Relaxed structures from a DFT study of Al on Si's site at the intrinsic stacking fault on (111) in Si (Fd-3m)

They can include metastable forms, forms that only their symmetry keeps from distorting, and reference structures, such as a clean host or a free molecule. Many lattices were held, and may come from another functional. Learned potentials proposed many of the starting structures, and made any amorphous part.

A periodic cell with the fault and a point defect at one site (1 Al and 191 Si atoms), relaxed in r2SCAN:
192
Lattice="11.54 -6.6626 0 0 13.3252 0 0 0 25.1684" pbc="T T T"
Si 5.777 -3.334 2.335
Si 9.621 -3.311 2.341
Al 0 0 2.327
Si 3.861 -0.012 2.341
Si 7.693 0.002 2.332
Si 5.764 3.33 2.335
Si 9.598 3.327 2.341
Si 1.918 3.352 2.341
Si 7.679 6.65 2.341
Si 0 6.669 2.334
Si 3.847 6.665 2.332
Si 1.941 9.989 2.341
Si 7.702 -4.446 3.115
Si 1.972 -1.138 3.142
Si 5.784 -1.113 3.117
Si 9.611 -1.095 3.116
Si 3.839 2.218 3.114
Si 7.683 2.211 3.117
Si 0 2.277 3.142
Si 9.568 5.525 3.143
Si 1.929 5.568 3.116
Si 5.755 5.551 3.117
Si -0.001 8.893 3.114
Si 3.857 8.875 3.117
Si 7.695 -4.442 5.471
Si 1.942 -1.12 5.48
Si 5.77 -1.112 5.473
Si 9.618 -1.108 5.473
Si -0.001 2.245 5.479
Si 3.844 2.219 5.47
Si 7.691 2.223 5.473
Si 9.597 5.543 5.48
Si 1.922 5.555 5.473
Si 5.769 5.551 5.474
Si 0 8.889 5.47
Si 3.848 8.886 5.473
Si 9.621 -5.552 6.253
Si 3.854 -2.224 6.278
Si 7.695 -2.22 6.258
Si 1.918 1.11 6.253
Si 5.769 1.11 6.258
Si 9.617 1.114 6.257
Si 3.845 4.441 6.257
Si 7.685 4.438 6.278
Si 0 4.453 6.279
Si 1.923 7.776 6.257
Si 5.771 7.773 6.258
Si -0.001 11.112 6.253
Si 9.616 -5.551 8.606
Si 3.854 -2.224 8.624
Si 7.694 -2.22 8.611
Si 1.924 1.112 8.606
Si 5.769 1.111 8.611
Si 9.616 1.113 8.611
Si 3.846 4.443 8.611
Si 7.685 4.439 8.624
Si 0 4.453 8.624
Si 1.923 7.776 8.611
Si 5.771 7.774 8.611
Si 0 11.106 8.606
Si 5.775 -3.333 9.411
Si 9.617 -3.33 9.403
Si 0 0.002 9.399
Si 3.846 0.001 9.403
Si 7.693 0.001 9.402
Si 1.923 3.332 9.403
Si 5.764 3.329 9.41
Si 9.617 3.333 9.403
Si 0 6.671 9.41
Si 3.846 6.664 9.402
Si 7.694 6.664 9.403
Si 1.923 9.996 9.403
Si 5.773 -3.332 11.777
Si 9.616 -3.331 11.772
Si 0 0.001 11.769
Si 3.847 0.002 11.772
Si 7.693 0.001 11.772
Si 1.924 3.332 11.771
Si 5.768 3.331 11.777
Si 9.617 3.332 11.772
Si 0 6.667 11.777
Si 3.847 6.664 11.772
Si 7.693 6.665 11.772
Si 1.923 9.995 11.772
Si 9.618 -5.552 12.568
Si 3.846 -2.22 12.566
Si 7.695 -2.219 12.57
Si 1.923 1.111 12.568
Si 5.77 1.11 12.57
Si 9.616 1.112 12.57
Si 0 4.443 12.565
Si 3.845 4.444 12.57
Si 7.694 4.443 12.566
Si 1.925 7.775 12.57
Si 5.77 7.773 12.571
Si 0 11.106 12.568
Si 9.617 -5.552 14.937
Si 3.846 -2.219 14.934
Si 7.694 -2.219 14.938
Si 1.923 1.111 14.937
Si 5.77 1.111 14.938
Si 9.616 1.111 14.938
Si 0 4.441 14.933
Si 3.846 4.444 14.938
Si 7.694 4.443 14.934
Si 1.924 7.774 14.938
Si 5.77 7.774 14.939
Si 0 11.105 14.937
Si 5.768 -3.329 15.726
Si 9.618 -3.33 15.727
Si 0 0.001 15.73
Si 3.847 0.001 15.728
Si 7.693 0.001 15.731
Si 1.923 3.332 15.727
Si 5.772 3.334 15.725
Si 9.616 3.333 15.727
Si 0 6.661 15.725
Si 3.847 6.664 15.731
Si 7.694 6.663 15.728
Si 1.924 9.995 15.728
Si 5.766 -3.328 18.076
Si 9.617 -3.33 18.079
Si 0 0.001 18.082
Si 3.847 0 18.079
Si 7.693 0.001 18.083
Si 1.923 3.332 18.078
Si 5.774 3.334 18.075
Si 9.616 3.332 18.079
Si 0 6.659 18.075
Si 3.847 6.663 18.083
Si 7.693 6.663 18.079
Si 1.924 9.994 18.079
Si 7.689 -4.438 18.857
Si 1.924 -1.11 18.867
Si 5.769 -1.109 18.868
Si 9.617 -1.11 18.867
Si 0 2.223 18.866
Si 3.851 2.225 18.856
Si 7.694 2.222 18.867
Si 1.923 5.552 18.867
Si 5.771 5.553 18.867
Si 9.616 5.552 18.867
Si 0 8.879 18.856
Si 3.846 8.885 18.868
Si 7.685 -4.437 21.206
Si 1.923 -1.109 21.22
Si 5.769 -1.11 21.223
Si 9.617 -1.11 21.221
Si 0 2.221 21.219
Si 3.855 2.225 21.205
Si 7.694 2.222 21.222
Si 1.923 5.552 21.221
Si 5.771 5.553 21.222
Si 9.617 5.554 21.22
Si 0 8.876 21.206
Si 3.846 8.885 21.222
Si 9.603 -5.543 21.991
Si 3.846 -2.22 22.009
Si 7.693 -2.221 22.007
Si 1.936 1.119 21.991
Si 5.77 1.112 22.006
Si 9.618 1.111 22.006
Si 0 4.442 22.009
Si 3.847 4.441 22.006
Si 7.694 4.443 22.009
Si 1.922 7.773 22.006
Si 5.77 7.774 22.006
Si 0 11.09 21.991
Si 9.619 -5.552 24.335
Si 1.921 1.11 24.335
Si 0 11.108 24.336
Si 3.845 -2.219 24.365
Si 7.697 -2.223 24.363
Si 5.766 1.108 24.362
Si 9.617 1.116 24.362
Si 0 4.44 24.365
Si 3.843 4.439 24.362
Si 7.695 4.443 24.365
Si 1.924 7.779 24.362
Si 5.774 7.771 24.362
Si 5.771 -3.331 25.148
Si 0 0.001 25.084
Si 7.694 0.001 25.145
Si 5.769 3.331 25.147
Si 0 6.665 25.147
Si 3.847 6.663 25.145
Si 9.618 -3.337 25.151
Si 3.839 0.003 25.151
Si 1.922 3.325 25.151
Si 9.622 3.337 25.151
Si 7.7 6.665 25.151
Si 1.918 10 25.151

A periodic cell with the fault and a point defect at one site (1 Al and 191 Si atoms), relaxed in r2SCAN:
192
Lattice="11.54 -6.6626 0 0 13.3252 0 0 0 25.1684" pbc="T T T"
Si 5.769 -3.33 2.332
Si 9.622 -3.335 2.329
Si 3.838 -0.001 2.33
Si 7.693 0.001 2.335
Si 1.917 3.327 2.33
Si 5.771 3.333 2.332
Si 9.619 3.34 2.329
Si 0 6.662 2.332
Si 3.847 6.664 2.335
Si 7.7 6.662 2.329
Si 1.92 10.003 2.329
Si 0 0 2.393
Si 7.695 -4.442 3.115
Si 1.92 -1.108 3.145
Si 5.765 -1.107 3.117
Si 9.617 -1.114 3.117
Si -0.001 2.218 3.144
Si 3.845 2.221 3.115
Si 7.697 2.225 3.117
Si 1.923 5.549 3.117
Si 5.774 5.555 3.118
Si 9.619 5.555 3.145
Si -0.001 8.886 3.115
Si 3.842 8.888 3.117
Si 7.694 -4.441 5.471
Si 1.937 -1.117 5.489
Si 5.769 -1.111 5.473
Si 9.617 -1.109 5.473
Si -0.001 2.238 5.488
Si 3.846 2.221 5.471
Si 7.693 2.222 5.473
Si 9.602 5.545 5.489
Si 1.922 5.553 5.473
Si 5.77 5.552 5.473
Si 0 8.886 5.471
Si 3.847 8.885 5.473
Si 9.617 -5.551 6.259
Si 3.854 -2.225 6.274
Si 7.694 -2.22 6.258
Si 1.922 1.112 6.259
Si 5.77 1.111 6.257
Si 9.617 1.112 6.257
Si 3.846 4.442 6.258
Si 7.685 4.438 6.273
Si 0 4.452 6.274
Si 1.923 7.775 6.257
Si 5.77 7.774 6.258
Si -0.001 11.106 6.259
Si 9.616 -5.551 8.611
Si 3.852 -2.223 8.621
Si 7.693 -2.221 8.611
Si 1.924 1.112 8.611
Si 5.77 1.111 8.61
Si 9.617 1.111 8.61
Si 0 4.448 8.621
Si 3.847 4.442 8.611
Si 7.688 4.439 8.621
Si 1.923 7.774 8.61
Si 5.77 7.774 8.611
Si 0 11.104 8.611
Si 5.774 -3.333 9.409
Si 9.616 -3.33 9.404
Si 0 0.001 9.401
Si 3.847 0.001 9.403
Si 7.693 0 9.402
Si 1.924 3.332 9.403
Si 5.766 3.33 9.408
Si 9.616 3.331 9.403
Si 0 6.668 9.408
Si 3.847 6.663 9.402
Si 7.693 6.663 9.404
Si 1.923 9.994 9.403
Si 5.772 -3.332 11.776
Si 9.616 -3.331 11.772
Si 0 0.001 11.77
Si 3.847 0.001 11.772
Si 7.694 0 11.772
Si 1.924 3.331 11.772
Si 5.768 3.331 11.775
Si 9.617 3.331 11.772
Si 0 6.665 11.775
Si 3.847 6.663 11.772
Si 7.693 6.664 11.772
Si 1.923 9.994 11.772
Si 9.617 -5.552 12.568
Si 3.846 -2.22 12.565
Si 7.694 -2.22 12.57
Si 1.923 1.11 12.568
Si 5.77 1.11 12.57
Si 9.616 1.111 12.569
Si 0 4.441 12.565
Si 3.846 4.443 12.569
Si 7.694 4.442 12.565
Si 1.924 7.774 12.57
Si 5.77 7.773 12.57
Si 0 11.105 12.568
Si 9.617 -5.552 14.938
Si 3.845 -2.219 14.933
Si 7.694 -2.22 14.938
Si 1.923 1.11 14.937
Si 5.771 1.111 14.938
Si 9.616 1.111 14.938
Si 0 4.44 14.932
Si 3.847 4.443 14.938
Si 7.695 4.444 14.932
Si 1.924 7.774 14.938
Si 5.77 7.773 14.939
Si 0 11.106 14.937
Si 5.767 -3.329 15.723
Si 9.618 -3.331 15.728
Si 0 0 15.732
Si 3.846 0 15.728
Si 7.694 0.001 15.731
Si 1.923 3.332 15.727
Si 5.773 3.334 15.723
Si 9.617 3.333 15.728
Si 0 6.659 15.723
Si 3.847 6.663 15.731
Si 7.694 6.663 15.728
Si 1.924 9.995 15.728
Si 5.764 -3.327 18.073
Si 9.617 -3.331 18.079
Si 0 0.001 18.085
Si 3.846 0.001 18.08
Si 7.693 0.001 18.083
Si 1.923 3.331 18.079
Si 5.776 3.336 18.072
Si 9.617 3.333 18.079
Si 0 6.656 18.072
Si 3.847 6.663 18.083
Si 7.694 6.663 18.08
Si 1.923 9.995 18.079
Si 7.685 -4.436 18.852
Si 1.923 -1.11 18.872
Si 5.769 -1.109 18.867
Si 9.617 -1.111 18.866
Si 0 2.222 18.871
Si 3.855 2.226 18.852
Si 7.695 2.223 18.866
Si 1.923 5.551 18.866
Si 5.771 5.554 18.867
Si 9.617 5.553 18.872
Si 0 8.875 18.852
Si 3.845 8.885 18.867
Si 7.685 -4.436 21.199
Si 1.918 -1.107 21.226
Si 5.768 -1.109 21.222
Si 9.617 -1.112 21.221
Si 0 2.217 21.226
Si 3.855 2.226 21.199
Si 7.695 2.222 21.221
Si 1.924 5.551 21.221
Si 5.772 5.554 21.221
Si 9.621 5.556 21.227
Si 0 8.875 21.199
Si 3.845 8.885 21.222
Si 9.597 -5.539 21.998
Si 3.843 -2.218 22.009
Si 7.692 -2.221 22.006
Si 1.943 1.123 21.999
Si 5.77 1.114 22.006
Si 9.619 1.11 22.006
Si 0 4.44 22.009
Si 3.849 4.441 22.006
Si 7.696 4.444 22.009
Si 1.921 7.772 22.006
Si 5.77 7.776 22.006
Si 0 11.082 21.999
Si 9.568 -5.523 24.335
Si 1.972 1.139 24.336
Si 0 11.049 24.337
Si 3.839 -2.216 24.365
Si 7.683 -2.209 24.363
Si 5.783 1.114 24.362
Si 9.611 1.098 24.363
Si 0 4.433 24.365
Si 7.701 4.448 24.365
Si 3.856 4.453 24.363
Si 1.928 7.76 24.363
Si 5.755 7.776 24.363
Si 5.765 -3.328 25.145
Si 9.598 -3.325 25.139
Si 3.86 0.014 25.14
Si 7.693 0.001 25.148
Si 1.941 3.338 25.14
Si 5.775 3.336 25.145
Si 9.621 3.313 25.139
Si 0 6.657 25.145
Si 3.846 6.663 25.148
Si 7.679 6.677 25.139
Si 1.919 9.976 25.139
Al 0 0.001 25.15
